Relaxed surfaces of BePtBr6 (P1)

Miller indices refer to the conventional cell with roughly a = 7.1 Å, b = 7.3 Å, c = 10.6 Å, alpha = 90.0°, beta = 61.7°, gamma = 85.7°. A slab's termination, or an adsorbate's site, needn't be the most stable one. Unless it was free, the lattice is the bulk crystal's, which may come from another functional.

A (1-10) slab (6 Be, 36 Br and 6 Pt atoms), relaxed in r2SCAN with the first 26 atoms held:
48
Lattice="10.5665 0 0 3.3734 10.0372 0 0 0 30.0836" pbc="T T F"
Pt 2.719 0.042 11.574
Br 2.306 5.394 11.653
Br 6.562 4.9 11.79
Br 4.249 1.915 12.133
Br 7.869 8.3 12.09
Br 12.276 8.359 13.442
Br 9.856 5.61 13.53
Br 8.852 2.095 13.772
Br 5.303 9.999 13.887
Pt 12.338 5.931 13.98
Br 1.704 3.506 14.529
Br 4.155 6.051 14.531
Be 10.075 3.709 14.582
Br 6.057 3.414 15.517
Be 11.701 8.759 15.536
Br 9.828 9.93 15.545
Pt 7.862 1.865 16.117
Br 7.448 7.216 16.196
Br 11.704 6.722 16.333
Br 9.638 0.085 16.633
Br 9.391 3.738 16.676
Br 3.478 0.144 17.985
Br 4.432 7.432 18.073
Br 3.428 3.918 18.315
Br 7.072 1.785 18.431
Pt 6.913 7.753 18.523
Br 7.764 3.523 7.131
Br 4.709 3.792 8.947
Br 7.206 6.506 8.904
Br 3.701 0.291 9.223
Pt 7.21 4.088 9.435
Br 7.108 1.672 10.008
Be 4.912 1.918 10.037
Br 9.585 4.193 9.997
Br 0.907 1.582 10.978
Be 6.577 6.926 10.991
Br 4.706 8.098 10.986
Br 6.829 5.336 19.102
Be 4.632 5.531 19.133
Br 9.297 7.861 19.071
Br 11.165 5.222 20.049
Be 2.924 0.555 20.078
Br 1.025 1.691 20.057
Pt 2.4 3.677 20.652
Br 6.318 8.553 20.884
Br 4.205 1.912 21.183
Br 3.88 5.579 21.213
Br 1.569 3.575 22.94

A (100) slab (4 Be, 24 Br and 4 Pt atoms), relaxed in r2SCAN with the first 13 atoms held:
32
Lattice="7.3063 0 0 0.0008 10.5889 0 0 0 24.2598" pbc="T T F"
Be 7.297 8.665 9.393
Br 6.126 3.169 9.919
Br 2.351 3.867 9.98
Br 3.801 0.579 10.312
Br 0.007 6.735 10.422
Br 7.248 10.374 10.754
Br 3.534 7.06 10.922
Br 4.991 5.166 13.338
Br 1.193 8.457 13.585
Br 1.174 4.806 13.88
Br 4.653 9.213 13.936
Br 6.147 1.954 14.291
Br 2.357 1.245 14.399
Br 4.465 1.792 7.13
Br 0.674 5.079 7.326
Br 0.646 1.435 7.668
Br 4.128 5.856 7.723
Br 5.609 9.173 8.077
Br 1.823 8.471 8.179
Be 0.639 3.367 8.683
Pt 5.813 0.902 8.961
Pt 2.14 6.188 9.107
Be 1.176 6.725 14.915
Pt 6.344 4.269 15.178
Pt 2.671 9.556 15.336
Be 0.53 1.444 15.626
Br 6.657 6.538 16.133
Br 2.879 7.238 16.213
Br 4.335 3.937 16.529
Br 0.553 10.106 16.657
Br 0.481 3.145 16.984
Br 4.063 10.431 17.145

A (110) slab (6 Be, 36 Br and 6 Pt atoms), relaxed in r2SCAN with the first 28 atoms held:
48
Lattice="9.794 0 0 -3.6383 9.9443 0 0 0 31.2447" pbc="T T F"
Br 2.724 4.585 11.484
Br 1.218 7.909 11.684
Pt 5.219 4.914 11.96
Br -0.196 1.846 12.057
Br 7.594 5.422 12.269
Br 5.611 2.587 12.746
Br -2.537 8.845 13.542
Br 3.893 9.733 13.973
Br 4.732 5.666 14.24
Pt -0.123 0.921 14.328
Br 0.941 5.767 14.615
Br 1.995 2.264 14.819
Br 8.498 2.901 15.258
Be 0.677 3.826 15.581
Be -2.04 8.481 15.663
Br 0.068 9.043 16.002
Br -2.021 6.433 16.431
Br -3.527 9.757 16.632
Pt 0.474 6.762 16.908
Br 4.853 3.694 17.005
Br 2.849 7.27 17.216
Br 0.866 4.435 17.694
Br 6.15 0.748 18.489
Br 2.786 1.637 18.92
Br -0.013 7.514 19.187
Pt 4.925 2.768 19.275
Br 5.989 7.614 19.562
Br 7.044 4.112 19.766
Br 0.86 9.926 7.135
Br 2.212 6.994 8.608
Br -1.155 7.857 9.046
Pt 0.969 9.007 9.387
Br 5.71 3.922 9.657
Br 6.731 0.419 9.871
Br 3.441 1.049 10.29
Be 5.424 1.983 10.624
Be 2.716 6.644 10.726
Br 4.819 7.198 11.063
Br 3.749 4.755 20.183
Be 5.713 5.684 20.522
Be 6.645 0.386 20.622
Br 8.768 0.944 20.973
Br 3.023 8.299 21.406
Br 5.162 1.662 21.581
Pt 5.528 8.612 21.861
Br -1.886 9.081 22.158
Br 5.876 6.275 22.639
Br 5.067 9.386 24.126

A (010) slab (4 Be, 24 Br and 4 Pt atoms), relaxed in r2SCAN with the first 16 atoms held:
32
Lattice="7.0997 0 0 2.0798 9.3234 0 0 0 29.315" pbc="T T F"
Be 0.14 0.081 11.376
Br 5.421 1.282 11.465
Br 1.875 7.252 11.509
Br 4.278 4.711 12.599
Pt 4.044 7.176 12.835
Br 1.644 0.315 12.973
Br 6.154 7.32 14.071
Br 7.587 3.426 14.389
Br 2.804 6.894 14.926
Br 5.406 0.865 15.314
Br 4.807 4.19 16.385
Pt 6.699 2.576 16.504
Br 1.546 1.055 16.74
Br 7.859 4.474 17.785
Br 5.847 7.524 17.879
Be 5.858 5.338 17.952
Br 7.046 3.174 7.133
Br 4.893 0.603 8.011
Br 4.261 3.909 9.114
Pt 6.157 2.297 9.227
Br 0.983 0.76 9.445
Br 7.313 4.165 10.53
Br 5.314 7.226 10.602
Be 5.316 5.037 10.687
Be 0.688 0.35 18.641
Br 5.967 1.563 18.737
Br 2.418 7.536 18.766
Br 4.855 5.022 19.902
Pt 4.59 7.474 20.118
Br 2.186 0.613 20.235
Br 6.687 7.615 21.358
Br 3.333 7.214 22.192
